Relaxed structures from a DFT study of gaseous BF(OH)2; name: fluorodihydroxyborane

They can include metastable forms and fragments. An ion may have rearranged or come apart. Learned potentials proposed many of the starting structures.

The neutral form of BF(OH)2 (1 B, 1 F, 2 H and 2 O atoms, singlet), relaxed in ωB97X-D3(BJ):
6
pbc="F F F"
B 0.048 -0.294 -0.104
F -0.293 -1.574 -0.305
O 1.263 0.117 -0.548
H 1.427 1.046 -0.364
O -0.81 0.561 0.529
H -1.635 0.144 0.793

The cation of BF(OH)2 (1 B, 1 F, 2 H and 2 O atoms, charge +1, doublet), relaxed in ωB97X-D3(BJ):
6
pbc="F F F"
B 0.116 -0.398 -0.332
F 0.541 -1.246 -1.185
O -1.126 0.225 -0.29
H -1.684 0.224 0.514
O 0.768 0.225 0.724
H 1.386 0.97 0.568
